Relaxed structures: P63mc CdSe(10-10) on I4/mmm BaO2(110)

3 cells of CdSe(10-10) on 5 of BaO2(110), with [1-210] along [1-11]; the film is strained by +1.7% and −1.9% in the plane and +0.2% along its normal. The learned potential PET-MAD placed the film on the substrate, for up to three pairs of terminations. DFT then relaxed up to 6 Å on each side of the interface, with the rest of the substrate held and the rest of the film rigid, and the same atoms of each slab alone.

The interface (35 Ba, 36 Cd, 70 O and 36 Se atoms), relaxed in r2SCAN+rVV10:
177
Lattice="4.3344 0 0 -0.7648 21.0637 0 0 0 53.76" pbc="T T F"
O 2.243 1.648 7.333
O 1.078 2.562 7.335
Ba 3.315 4.209 7.326
O 1.223 5.861 7.333
O 0.058 6.774 7.335
Ba 2.295 8.422 7.326
O 0.203 10.073 7.333
O 3.373 10.987 7.335
Ba 1.276 12.635 7.326
O 3.518 14.286 7.333
O 2.353 15.2 7.335
Ba 0.256 16.847 7.326
O 2.498 18.499 7.333
O 1.333 19.413 7.335
Ba -0.764 21.06 7.326
O 3.751 0.458 9.942
O 3.899 3.755 9.937
O 2.731 4.671 9.942
O 2.879 7.967 9.937
O 1.711 8.884 9.942
O 1.859 12.18 9.937
O 0.692 13.096 9.942
O 0.839 16.393 9.937
O -0.328 17.309 9.942
O -0.181 20.605 9.937
Ba 1.657 2.102 9.97
Ba 0.637 6.315 9.97
Ba 3.951 10.528 9.97
Ba 2.932 14.741 9.97
Ba 1.912 18.953 9.97
Ba 0 0 12.654
O 2.243 1.646 12.654
O 1.072 2.567 12.654
Ba 3.315 4.213 12.654
O 1.223 5.858 12.654
O 0.052 6.78 12.654
Ba 2.295 8.425 12.654
O 0.203 10.071 12.654
O 3.367 10.992 12.654
Ba 1.275 12.638 12.654
O 3.518 14.284 12.654
O 2.347 15.205 12.654
Ba 0.255 16.851 12.654
O 2.498 18.497 12.654
O 1.327 19.418 12.654
O 3.749 0.461 15.334
Ba 1.657 2.106 15.334
O 3.9 3.752 15.334
O 2.729 4.673 15.334
Ba 0.637 6.319 15.334
O 2.88 7.965 15.334
O 1.709 8.886 15.334
Ba -0.382 10.532 15.334
O 1.86 12.178 15.334
O 0.689 13.099 15.334
Ba 2.932 14.745 15.334
O 0.841 16.39 15.334
O -0.33 17.312 15.334
Ba 1.912 18.957 15.334
O -0.179 20.603 15.334
Ba 0 0 18.014
O 2.243 1.646 18.014
O 1.072 2.567 18.014
Ba 3.315 4.213 18.014
O 1.223 5.858 18.014
O 0.052 6.78 18.014
Ba 2.295 8.425 18.014
O 0.203 10.071 18.014
O 3.367 10.992 18.014
Ba 1.275 12.638 18.014
O 3.518 14.284 18.014
O 2.347 15.205 18.014
Ba 0.255 16.851 18.014
O 2.498 18.497 18.014
O 1.327 19.418 18.014
O 3.763 0.455 20.701
Ba 1.658 2.103 20.68
O 3.867 3.793 20.711
O 2.718 4.721 20.749
Ba 0.63 6.306 20.693
O 1.718 8.843 20.7
Ba 3.929 10.534 20.664
O 1.827 12.204 20.727
Ba 2.936 14.746 20.699
O -0.29 17.268 20.744
Ba 1.919 18.961 20.709
O -0.174 20.605 20.685
O 2.881 7.932 20.772
O 0.667 13.116 20.782
O 0.862 16.343 20.765
O 2.206 1.63 23.24
O 1.091 2.6 23.197
O 0.158 10.033 23.154
O 3.379 10.988 23.208
O 2.567 18.526 23.213
O 2.507 15.013 23.34
O 1.382 19.409 23.347
Ba 0.023 0.023 23.363
Ba 3.28 4.136 23.422
O 1.059 5.95 23.388
Ba 2.199 8.497 23.415
Ba 1.288 12.498 23.445
Ba 0.369 16.923 23.462
O -0.039 6.731 24.017
O 3.492 14.128 24.011
Se 3.891 2.471 26.283
Cd -0.213 6.956 26.279
Se 3.6 9.526 26.286
Cd 3.338 14.202 26.266
Se 3.083 16.791 26.353
Cd 3.787 0.153 27.256
Se 1.191 12.99 27.302
Se 1.892 5.936 27.439
Cd 1.714 3.304 27.527
Cd 1.435 10.258 27.546
Se 0.867 19.883 27.61
Cd 0.91 17.151 27.736
Cd 1.243 13.626 29.907
Se 1.629 2.38 30.024
Cd 1.501 6.734 29.97
Se 1.368 9.389 30.045
Cd 0.984 20.812 30.113
Se 1.109 16.292 30.167
Cd 3.79 3.219 31.268
Se 3.667 5.869 31.27
Cd 3.535 10.241 31.268
Se 3.412 12.89 31.27
Cd 3.28 17.262 31.268
Se 3.158 19.911 31.27
Se 3.795 2.359 33.77
Cd 3.663 6.729 33.772
Se 3.54 9.38 33.77
Cd 3.408 13.751 33.772
Se 3.285 16.401 33.77
Cd 3.153 20.772 33.772
Cd 1.623 3.219 35.023
Se 1.5 5.869 35.024
Cd 1.368 10.241 35.023
Se 1.245 12.89 35.024
Cd 1.113 17.262 35.023
Se 0.99 19.911 35.024
Se 1.628 2.359 37.524
Cd 1.496 6.729 37.526
Se 1.373 9.38 37.524
Cd 1.241 13.751 37.526
Se 1.118 16.401 37.524
Cd 0.986 20.772 37.526
Cd 3.79 3.219 38.777
Se 3.667 5.869 38.778
Cd 3.535 10.241 38.777
Se 3.412 12.89 38.778
Cd 3.28 17.262 38.777
Se 3.158 19.911 38.778
Se 3.795 2.359 41.279
Cd 3.663 6.729 41.28
Se 3.54 9.38 41.279
Cd 3.408 13.751 41.28
Se 3.285 16.401 41.279
Cd 3.153 20.772 41.28
Cd 1.626 3.269 42.469
Cd 1.371 10.29 42.469
Cd 1.117 17.311 42.469
Se 1.498 5.915 42.56
Se 1.244 12.936 42.56
Se 0.989 19.957 42.56
Se 1.624 2.424 44.992
Se 1.369 9.445 44.992
Se 1.114 16.466 44.992
Cd 1.531 6.73 45.121
Cd 1.276 13.751 45.121
Cd 1.021 20.772 45.121
Cd 3.788 3.731 45.621
Cd 3.533 10.752 45.621
Cd 3.279 17.773 45.621
Se 3.696 6.104 46.467
Se 3.441 13.125 46.467
Se 3.186 20.146 46.467

The strained slab of P63mc CdSe(10-10) alone (36 Cd and 36 Se atoms), relaxed in r2SCAN+rVV10:
72
Lattice="4.3344 0 0 -0.7648 21.0637 0 0 0 33.6" pbc="T T F"
Se 3.814 2.567 6.609
Se 3.561 9.587 6.607
Se 3.305 16.61 6.611
Cd 3.908 0.193 7.454
Cd 3.653 7.214 7.454
Cd 3.397 14.235 7.454
Cd 1.649 3.191 7.954
Cd 1.396 10.212 7.954
Cd 1.14 17.234 7.955
Se 1.488 5.906 8.085
Se 1.233 12.927 8.085
Se 0.98 19.949 8.086
Se 1.619 2.376 10.515
Se 1.363 9.396 10.515
Se 1.109 16.417 10.516
Cd 1.491 6.752 10.605
Cd 1.237 13.773 10.605
Cd 0.982 20.794 10.605
Cd 3.783 3.192 11.794
Se 3.66 5.841 11.796
Cd 3.528 10.213 11.794
Se 3.405 12.863 11.796
Cd 3.273 17.234 11.794
Se 3.15 19.884 11.796
Se 3.788 2.331 14.296
Cd 3.656 6.702 14.298
Se 3.533 9.352 14.296
Cd 3.401 13.723 14.298
Se 3.278 16.374 14.296
Cd 3.146 20.744 14.298
Cd 1.615 3.192 15.549
Se 1.493 5.841 15.55
Cd 1.361 10.213 15.549
Se 1.238 12.863 15.55
Cd 1.106 17.234 15.549
Se 0.983 19.884 15.55
Se 1.621 2.331 18.05
Cd 1.488 6.702 18.052
Se 1.366 9.352 18.05
Cd 1.234 13.723 18.052
Se 1.111 16.374 18.05
Cd 0.979 20.744 18.052
Cd 3.783 3.192 19.303
Se 3.66 5.841 19.304
Cd 3.528 10.213 19.303
Se 3.405 12.863 19.304
Cd 3.273 17.234 19.303
Se 3.15 19.884 19.304
Se 3.788 2.331 21.805
Cd 3.656 6.702 21.806
Se 3.533 9.352 21.805
Cd 3.401 13.723 21.806
Se 3.278 16.374 21.805
Cd 3.146 20.744 21.806
Cd 1.619 3.241 22.995
Cd 1.364 10.262 22.995
Cd 1.109 17.284 22.995
Se 1.491 5.887 23.086
Se 1.236 12.908 23.086
Se 0.981 19.93 23.086
Se 1.617 2.397 25.518
Se 1.362 9.418 25.518
Se 1.107 16.439 25.518
Cd 1.524 6.702 25.647
Cd 1.269 13.723 25.647
Cd 1.014 20.745 25.647
Cd 3.781 3.704 26.147
Cd 3.526 10.725 26.147
Cd 3.271 17.746 26.147
Se 3.689 6.076 26.993
Se 3.434 13.098 26.993
Se 3.179 20.119 26.993
